Relaxed crystal structures

Mo3Sb (P4/nmm), relaxed in r2SCAN:
{"group": "P4/nmm", "origin": 2, "cell": {"a": 3.191, "c": 14.542}, "sites": [["Mo", "2c", 0.25, 0.25, 0.0509], ["Mo", "2c", 0.25, 0.25, 0.8364], ["Mo", "2c", 0.25, 0.25, 0.2613], ["Sb", "2c", 0.25, 0.25, 0.6127]]}

Mo3Sn (P4/nmm), relaxed in r2SCAN:
{"group": "P4/nmm", "origin": 2, "cell": {"a": 3.172, "c": 14.383}, "sites": [["Mo", "2c", 0.25, 0.25, 0.0515], ["Mo", "2c", 0.25, 0.25, 0.8339], ["Mo", "2c", 0.25, 0.25, 0.2648], ["Sn", "2c", 0.25, 0.25, 0.6021]]}

NaMo6Sb2 (I4/mmm), relaxed in r2SCAN:
{"group": "I4/mmm", "cell": {"a": 3.204, "c": 32.204}, "sites": [["Na", "2a", 0, 0, 0], ["Mo", "4e", 0, 0, 0.2268], ["Mo", "4e", 0, 0, 0.3231], ["Mo", "4e", 0, 0, 0.1316], ["Sb", "4e", 0, 0, 0.4232]]}

KMo14Sb4 (P4/mmm), relaxed in r2SCAN:
{"group": "P4/mmm", "cell": {"a": 4.502, "c": 18.656}, "sites": [["K", "1a", 0, 0, 0], ["Sb", "4i", 0, 0.5, 0.1557], ["Mo", "2g", 0, 0, 0.2531], ["Mo", "2h", 0.5, 0.5, 0.2536], ["Mo", "4i", 0, 0.5, 0.3315], ["Mo", "2g", 0, 0, 0.4168], ["Mo", "2h", 0.5, 0.5, 0.4168], ["Mo", "2e", 0, 0.5, 0.5]]}

KMo14Se4 (P4/mmm), relaxed in r2SCAN:
{"group": "P4/mmm", "cell": {"a": 4.487, "c": 17.309}, "sites": [["K", "1a", 0, 0, 0], ["Se", "4i", 0, 0.5, 0.1485], ["Mo", "2g", 0, 0, 0.2274], ["Mo", "2h", 0.5, 0.5, 0.2272], ["Mo", "4i", 0, 0.5, 0.3223], ["Mo", "2g", 0, 0, 0.4092], ["Mo", "2h", 0.5, 0.5, 0.4092], ["Mo", "2e", 0, 0.5, 0.5]]}

CsMo14Bi4 (P4/mmm), relaxed in r2SCAN:
{"group": "P4/mmm", "cell": {"a": 4.531, "c": 19.671}, "sites": [["Cs", "1a", 0, 0, 0], ["Bi", "4i", 0, 0.5, 0.1678], ["Mo", "2g", 0, 0, 0.2666], ["Mo", "2h", 0.5, 0.5, 0.2678], ["Mo", "4i", 0, 0.5, 0.3409], ["Mo", "2g", 0, 0, 0.4214], ["Mo", "2h", 0.5, 0.5, 0.4214], ["Mo", "2e", 0, 0.5, 0.5]]}

RbMo26Bi4 (P4/mmm), relaxed in r2SCAN:
{"group": "P4/mmm", "cell": {"a": 4.496, "c": 28.83}, "sites": [["Rb", "1a", 0, 0, 0], ["Bi", "4i", 0, 0.5, 0.1088], ["Mo", "2g", 0, 0, 0.1771], ["Mo", "2h", 0.5, 0.5, 0.1775], ["Mo", "4i", 0, 0.5, 0.2276], ["Mo", "2g", 0, 0, 0.2833], ["Mo", "2h", 0.5, 0.5, 0.2834], ["Mo", "4i", 0, 0.5, 0.3362], ["Mo", "2g", 0, 0, 0.3915], ["Mo", "2h", 0.5, 0.5, 0.3915], ["Mo", "4i", 0, 0.5, 0.4455], ["Mo", "1b", 0, 0, 0.5], ["Mo", "1d", 0.5, 0.5, 0.5]]}

RbW18Mo8Bi4 (P4/mmm), relaxed in r2SCAN:
{"group": "P4/mmm", "cell": {"a": 4.512, "c": 28.856}, "sites": [["Rb", "1a", 0, 0, 0], ["Bi", "4i", 0, 0.5, 0.1085], ["Mo", "2g", 0, 0, 0.1763], ["Mo", "2h", 0.5, 0.5, 0.1768], ["Mo", "4i", 0, 0.5, 0.2267], ["W", "2g", 0, 0, 0.2821], ["W", "2h", 0.5, 0.5, 0.2821], ["W", "4i", 0, 0.5, 0.3355], ["W", "2g", 0, 0, 0.3909], ["W", "2h", 0.5, 0.5, 0.3909], ["W", "4i", 0, 0.5, 0.4452], ["W", "1b", 0, 0, 0.5], ["W", "1d", 0.5, 0.5, 0.5]]}

Mo6Hg (P4/nmm), relaxed in r2SCAN:
{"group": "P4/nmm", "origin": 2, "cell": {"a": 3.153, "c": 23.272}, "sites": [["Mo", "2c", 0.25, 0.25, 0.0345], ["Mo", "2c", 0.25, 0.25, 0.8993], ["Mo", "2c", 0.25, 0.25, 0.1702], ["Mo", "2c", 0.25, 0.25, 0.7642], ["Mo", "2c", 0.25, 0.25, 0.3049], ["Mo", "2c", 0.25, 0.25, 0.6333], ["Hg", "2c", 0.25, 0.25, 0.4517]]}

RbW30Mo12Bi4 (P4/mmm), relaxed in r2SCAN:
{"group": "P4/mmm", "cell": {"a": 4.499, "c": 41.548}, "sites": [["Rb", "1a", 0, 0, 0], ["Bi", "4i", 0, 0.5, 0.0755], ["Mo", "2g", 0, 0, 0.1228], ["Mo", "2h", 0.5, 0.5, 0.1231], ["Mo", "4i", 0, 0.5, 0.1576], ["Mo", "2g", 0, 0, 0.1964], ["Mo", "2h", 0.5, 0.5, 0.1964], ["W", "4i", 0, 0.5, 0.2331], ["W", "2g", 0, 0, 0.2719], ["W", "2h", 0.5, 0.5, 0.2719], ["W", "4i", 0, 0.5, 0.3095], ["W", "2g", 0, 0, 0.3479], ["W", "2h", 0.5, 0.5, 0.3479], ["W", "4i", 0, 0.5, 0.3857], ["W", "2g", 0, 0, 0.4239], ["W", "2h", 0.5, 0.5, 0.4239], ["W", "4i", 0, 0.5, 0.4619], ["W", "1b", 0, 0, 0.5], ["W", "1d", 0.5, 0.5, 0.5]]}

RbW30Mo12Bi4 (Fmmm), relaxed in r2SCAN:
{"group": "Fmmm", "cell": {"a": 9.577, "b": 4.494, "c": 78.705}, "sites": [["Rb", "4a", 0, 0, 0], ["Bi", "16n", 0.3476, 0, 0.0357], ["Mo", "8i", 0, 0, 0.4333], ["Mo", "16n", 0.1664, 0, 0.0666], ["Mo", "8i", 0, 0, 0.0941], ["Mo", "16n", 0.3316, 0, 0.0943], ["W", "8i", 0, 0, 0.3776], ["W", "16n", 0.1665, 0, 0.1224], ["W", "8i", 0, 0, 0.1508], ["W", "16n", 0.3333, 0, 0.1508], ["W", "8i", 0, 0, 0.3209], ["W", "16n", 0.1667, 0, 0.1791], ["W", "8i", 0, 0, 0.2075], ["W", "16n", 0.3333, 0, 0.2075], ["W", "8i", 0, 0, 0.2642], ["W", "16n", 0.1667, 0, 0.2358]]}
